Relaxed structures: P63mc InN(0001)A on Fm-3m ZrO2(111)

4 cells of InN(0001)A on 4 of ZrO2(111), with [1-210] along [10-1]; the film is strained by +1.5% and +1.5% in the plane and −1.2% along its normal. The learned potential PET-MAD placed the film on the substrate, for up to three pairs of terminations. DFT then relaxed up to 6 Å on each side of the interface, with the rest of the substrate held and the rest of the film rigid, and the same atoms of each slab alone.

The interface (32 In, 32 N, 56 O and 28 Zr atoms), relaxed in r2SCAN+rVV10:
148
Lattice="7.1852 0 0 -3.5926 6.2226 0 0 0 56" pbc="T T F"
O 0.003 2.074 7.125
O 3.596 2.074 7.125
O -1.793 5.186 7.125
O 1.799 5.186 7.125
Zr 1.795 3.103 7.919
Zr 5.387 3.103 7.919
Zr -0.002 6.214 7.919
Zr 3.591 6.214 7.919
O 1.798 1.035 8.659
O 5.391 1.035 8.659
O 0.002 4.146 8.659
O 3.595 4.146 8.659
O -1.796 3.109 10.066
O 1.797 3.109 10.066
O -3.592 6.221 10.066
O 0.001 6.221 10.066
Zr 1.792 1.035 10.812
Zr 5.385 1.035 10.812
Zr -0.005 4.146 10.812
Zr 3.588 4.146 10.812
O 0.001 2.072 11.541
O 3.593 2.072 11.541
O -1.796 5.184 11.541
O 1.797 5.184 11.541
O 1.796 1.037 13.011
O 5.389 1.037 13.011
O 0 4.148 13.011
O 3.593 4.148 13.011
Zr 0 2.074 13.744
Zr 3.593 2.074 13.744
Zr -1.796 5.186 13.744
Zr 1.796 5.186 13.744
O 0 0 14.478
O 3.593 0 14.478
O -1.796 3.111 14.478
O 1.796 3.111 14.478
O 0 2.074 15.944
O 3.593 2.074 15.944
O -1.796 5.186 15.944
O 1.796 5.186 15.944
Zr 0 0 16.678
Zr 3.593 0 16.678
Zr -1.796 3.111 16.678
Zr 1.796 3.111 16.678
O 1.796 1.037 17.411
O 5.389 1.037 17.411
O 0 4.148 17.411
O 3.593 4.148 17.411
O 0 0 18.878
O 3.593 0 18.878
O -1.796 3.111 18.878
O 1.796 3.111 18.878
Zr 1.796 1.037 19.611
Zr 5.389 1.037 19.611
Zr 0 4.148 19.611
Zr 3.593 4.148 19.611
O 0 2.074 20.345
O 3.593 2.074 20.345
O -1.796 5.186 20.345
O 1.796 5.186 20.345
O 5.359 1.054 21.76
O -0.07 4.189 21.803
O 1.828 0.969 21.856
O 3.667 4.155 21.856
Zr -1.783 5.178 22.488
Zr 0.003 2.075 22.552
Zr 3.587 2.078 22.614
Zr 1.797 5.182 22.552
O 1.751 3.137 23.119
O 7.081 0.06 23.29
O 3.706 0.007 23.374
O 5.44 3.01 23.373
O -1.852 5.217 24.567
O 3.458 2.152 24.803
O 0.116 2.04 24.852
O 1.884 5.102 24.852
Zr -3.524 6.183 25.41
Zr -1.76 3.181 25.488
Zr -0.042 6.157 25.488
Zr 1.742 3.142 25.645
N -0.222 4.277 26.39
O 1.803 0.687 26.462
O 5.34 1.065 26.462
O 3.899 4.317 26.462
O 1.885 3.061 27.551
In 1.806 1.107 28.642
In 0.047 4.121 28.568
In 3.538 4.106 28.642
In 5.395 1.034 28.714
N -1.807 5.192 29.242
N -0.038 2.062 29.323
N 1.788 5.224 29.323
N 3.648 2.042 29.36
In -1.81 5.194 31.411
In -0.018 2.084 31.48
In 3.593 2.074 31.505
In 1.779 5.197 31.48
N 1.781 1.04 32.128
N -0.022 4.161 32.129
N 3.583 4.16 32.128
N 5.385 1.039 32.155
In 1.769 1.053 34.297
In 5.362 1.053 34.297
In -0.027 4.164 34.297
In 3.566 4.164 34.297
N -0.027 2.09 34.951
N 3.566 2.09 34.951
N -1.823 5.201 34.951
N 1.769 5.201 34.951
In -0.027 2.09 37.125
In 3.566 2.09 37.125
In -1.823 5.201 37.125
In 1.77 5.201 37.125
N 1.77 1.053 37.779
N 5.362 1.053 37.779
N -0.027 4.164 37.779
N 3.566 4.164 37.779
In 1.769 1.053 39.954
In 5.362 1.053 39.954
In -0.027 4.164 39.954
In 3.566 4.164 39.954
N -0.027 2.09 40.608
N 3.566 2.09 40.608
N -1.823 5.201 40.608
N 1.769 5.201 40.608
In -0.027 2.09 42.782
In 3.566 2.09 42.782
In -1.823 5.201 42.782
In 1.77 5.201 42.782
N 1.77 1.053 43.436
N 5.362 1.053 43.436
N -0.027 4.164 43.436
N 3.566 4.164 43.436
In 1.792 1.064 45.609
In 5.342 1.064 45.607
In 3.567 4.138 45.608
In -0.025 4.162 45.587
N -0.027 2.107 46.249
N 3.568 2.089 46.218
N -1.805 5.19 46.248
N 1.754 5.192 46.248
In -0.021 1.843 48.403
In 3.57 2.089 48.439
In -2.025 5.316 48.402
In 1.982 5.324 48.401
N 1.807 1.065 48.959
N 5.334 1.071 48.97
N 3.568 4.127 48.963

The strained slab of P63mc InN(0001)A alone (32 In and 32 N atoms), relaxed in r2SCAN+rVV10:
64
Lattice="7.1852 0 0 -3.5926 6.2226 0 0 0 35.84" pbc="T T F"
N 3.18 0.244 7.086
In 1.55 1.186 8.236
In 4.81 1.186 8.236
In -0.413 4.584 8.236
N -0.413 2.318 8.691
In 3.18 4.393 8.865
N 3.18 2.342 9.146
N -2.23 5.418 9.146
N 1.404 5.418 9.147
In -0.413 2.318 11.006
In 3.18 2.291 11.299
In -2.186 5.443 11.299
In 1.359 5.443 11.299
N 1.341 1.306 11.859
N 5.018 1.305 11.859
N -0.413 4.344 11.859
N 3.18 4.392 11.879
In 1.383 1.28 14.041
In 4.975 1.28 14.041
In -0.413 4.391 14.041
In 3.179 4.391 14.041
N -0.414 2.317 14.695
N 3.179 2.317 14.695
N -2.21 5.429 14.695
N 1.383 5.429 14.695
In -0.413 2.317 16.869
In 3.179 2.317 16.869
In -2.21 5.429 16.869
In 1.383 5.429 16.869
N 1.383 1.28 17.523
N 4.976 1.28 17.523
N -0.413 4.391 17.523
N 3.179 4.391 17.523
In 1.383 1.28 19.698
In 4.975 1.28 19.698
In -0.413 4.391 19.698
In 3.179 4.391 19.698
N -0.414 2.317 20.352
N 3.179 2.317 20.352
N -2.21 5.429 20.352
N 1.383 5.429 20.352
In -0.413 2.317 22.526
In 3.179 2.317 22.526
In -2.21 5.429 22.526
In 1.383 5.429 22.526
N 1.383 1.28 23.18
N 4.976 1.28 23.18
N -0.413 4.391 23.18
N 3.179 4.391 23.18
In -0.412 4.39 25.331
In 1.406 1.291 25.353
In 4.955 1.292 25.351
In 3.181 4.366 25.352
N -0.413 2.334 25.993
N 3.181 2.317 25.962
N -2.192 5.418 25.992
N 1.368 5.419 25.992
In -0.408 2.071 28.147
In -2.412 5.543 28.146
In 1.596 5.551 28.145
In 3.184 2.317 28.183
N 1.421 1.293 28.703
N 4.947 1.299 28.714
N 3.181 4.355 28.706

The interface (32 In, 32 N, 56 O and 28 Zr atoms), relaxed in r2SCAN+rVV10:
148
Lattice="7.1852 0 0 -3.5926 6.2226 0 0 0 57.6" pbc="T T F"
O 0.003 2.074 7.008
O 3.596 2.074 7.008
O -1.793 5.186 7.008
O 1.799 5.186 7.008
Zr 1.795 3.103 7.802
Zr 5.387 3.103 7.802
Zr -0.002 6.214 7.802
Zr 3.591 6.214 7.802
O 1.798 1.035 8.542
O 5.391 1.035 8.542
O 0.002 4.146 8.542
O 3.595 4.146 8.542
O -1.796 3.109 9.949
O 1.797 3.109 9.949
O -3.592 6.221 9.949
O 0.001 6.221 9.949
Zr 1.792 1.035 10.695
Zr 5.385 1.035 10.695
Zr -0.005 4.146 10.695
Zr 3.588 4.146 10.695
O 0.001 2.072 11.424
O 3.593 2.072 11.424
O -1.796 5.184 11.424
O 1.797 5.184 11.424
O 1.796 1.037 12.894
O 5.389 1.037 12.894
O 0 4.148 12.894
O 3.593 4.148 12.894
Zr 0 2.074 13.627
Zr 3.593 2.074 13.627
Zr -1.796 5.186 13.627
Zr 1.796 5.186 13.627
O 0 0 14.361
O 3.593 0 14.361
O -1.796 3.111 14.361
O 1.796 3.111 14.361
O 0 2.074 15.827
O 3.593 2.074 15.827
O -1.796 5.186 15.827
O 1.796 5.186 15.827
Zr 0 0 16.561
Zr 3.593 0 16.561
Zr -1.796 3.111 16.561
Zr 1.796 3.111 16.561
O 1.796 1.037 17.294
O 5.389 1.037 17.294
O 0 4.148 17.294
O 3.593 4.148 17.294
O 0 0 18.761
O 3.593 0 18.761
O -1.796 3.111 18.761
O 1.796 3.111 18.761
Zr 1.796 1.037 19.494
Zr 5.389 1.037 19.494
Zr 0 4.148 19.494
Zr 3.593 4.148 19.494
O 0 2.074 20.227
O 3.593 2.074 20.227
O -1.796 5.186 20.227
O 1.796 5.186 20.227
O 1.827 1.054 21.721
O 5.358 1.054 21.721
O 0 4.149 21.667
O 3.593 4.114 21.722
Zr 0.001 2.091 22.432
Zr -1.781 5.177 22.431
Zr 1.782 5.177 22.432
Zr 3.592 2.074 22.468
O 0 0.001 23.101
O -1.744 3.14 23.21
O 1.745 3.14 23.21
O 0.001 6.164 23.212
O 0.001 2.007 24.608
O 3.592 2.076 24.578
O -1.855 5.219 24.605
O 1.855 5.218 24.607
Zr 0 0 25.219
Zr -1.768 3.128 25.377
Zr 1.767 3.128 25.385
Zr 0 6.189 25.381
O -0.001 4.15 25.919
O 1.812 1.044 26.072
O 5.373 1.046 26.071
O 3.594 4.131 26.073
In 1.825 1.052 28.26
In 5.365 1.051 28.26
In 3.595 4.116 28.26
N -1.757 3.132 28.412
N 1.758 3.133 28.403
N 0.002 6.179 28.408
N -3.591 6.222 28.543
In -1.739 3.143 30.597
In 1.738 3.145 30.59
In 0 6.156 30.595
In -3.592 6.222 30.776
N 1.816 1.049 31.269
N 5.37 1.047 31.27
N 0 4.148 31.334
N 3.591 4.126 31.269
In 1.797 1.037 33.467
In 5.389 1.037 33.467
In 0 4.148 33.467
In 3.593 4.148 33.467
N 0 0 34.121
N 3.593 0 34.121
N -1.796 3.111 34.121
N 1.797 3.111 34.121
In 0 0 36.295
In 3.593 0 36.295
In -1.796 3.111 36.295
In 1.797 3.111 36.295
N 1.796 1.037 36.949
N 5.389 1.037 36.949
N 0 4.148 36.949
N 3.593 4.148 36.949
In 1.797 1.037 39.124
In 5.389 1.037 39.124
In 0 4.148 39.124
In 3.593 4.148 39.124
N 0 0 39.778
N 3.593 0 39.778
N -1.796 3.111 39.778
N 1.797 3.111 39.778
In 0 0 41.952
In 3.593 0 41.952
In -1.796 3.111 41.952
In 1.797 3.111 41.952
N 1.796 1.037 42.606
N 5.389 1.037 42.606
N 0 4.148 42.606
N 3.593 4.148 42.606
In 1.795 1.034 44.803
In 5.393 1.035 44.804
In 0.001 4.147 44.766
In 3.594 4.151 44.804
N 0.001 0 45.371
N -1.784 3.118 45.366
N 1.786 3.117 45.365
N 0 6.208 45.368
In 3.594 0.013 47.571
In 1.813 3.101 47.568
In 5.378 3.101 47.569
In -3.59 6.22 47.612
N 1.795 1.033 47.963
N 5.394 1.032 47.959
N 3.596 4.149 47.958
N 0.003 4.146 48.224
In 0.011 4.138 50.412

The strained slab of P63mc InN(0001)A alone (32 In and 32 N atoms), relaxed in r2SCAN+rVV10:
64
Lattice="7.1852 0 0 -3.5926 6.2226 0 0 0 35.84" pbc="T T F"
In 1.84 1.059 6.782
In 5.354 1.056 6.783
In 3.595 4.097 6.783
N -1.789 3.11 7.081
N 1.793 3.112 7.08
N -3.588 6.218 7.076
N 0.003 6.216 7.08
In -1.753 3.129 9.245
In 1.76 3.13 9.244
In 0.003 6.172 9.244
In -3.589 6.218 9.364
N 1.805 1.036 9.904
N 5.387 1.035 9.903
N 3.596 4.138 9.904
N 0.003 4.144 9.953
In 1.8 1.031 12.095
In 5.393 1.031 12.095
In 0.004 4.143 12.095
In 3.596 4.143 12.095
N -1.793 3.105 12.749
N 1.8 3.105 12.749
N -3.589 6.217 12.749
N 0.004 6.217 12.749
In -1.793 3.105 14.924
In 1.8 3.105 14.924
In -3.589 6.217 14.924
In 0.003 6.217 14.924
N 1.8 1.031 15.578
N 5.392 1.031 15.578
N 0.003 4.143 15.578
N 3.596 4.143 15.578
In 1.8 1.031 17.752
In 5.393 1.031 17.752
In 0.004 4.143 17.752
In 3.596 4.143 17.752
N -1.793 3.105 18.406
N 1.8 3.105 18.406
N -3.589 6.217 18.406
N 0.004 6.217 18.406
In -1.793 3.105 20.581
In 1.8 3.105 20.581
In -3.589 6.217 20.581
In 0.003 6.217 20.581
N 1.8 1.031 21.235
N 5.392 1.031 21.235
N 0.003 4.143 21.235
N 3.596 4.143 21.235
In 1.798 1.029 23.432
In 5.396 1.029 23.433
In 0.004 4.142 23.394
In 3.597 4.146 23.432
N -1.781 3.112 23.995
N 1.789 3.112 23.994
N -3.589 6.217 24
N 0.004 6.202 23.997
In 3.598 0.008 26.2
In 1.816 3.095 26.196
In 5.381 3.095 26.198
In -3.587 6.215 26.241
N 1.798 1.028 26.592
N 5.398 1.027 26.587
N 3.599 4.144 26.586
N 0.007 4.14 26.852
In 0.014 4.133 29.04
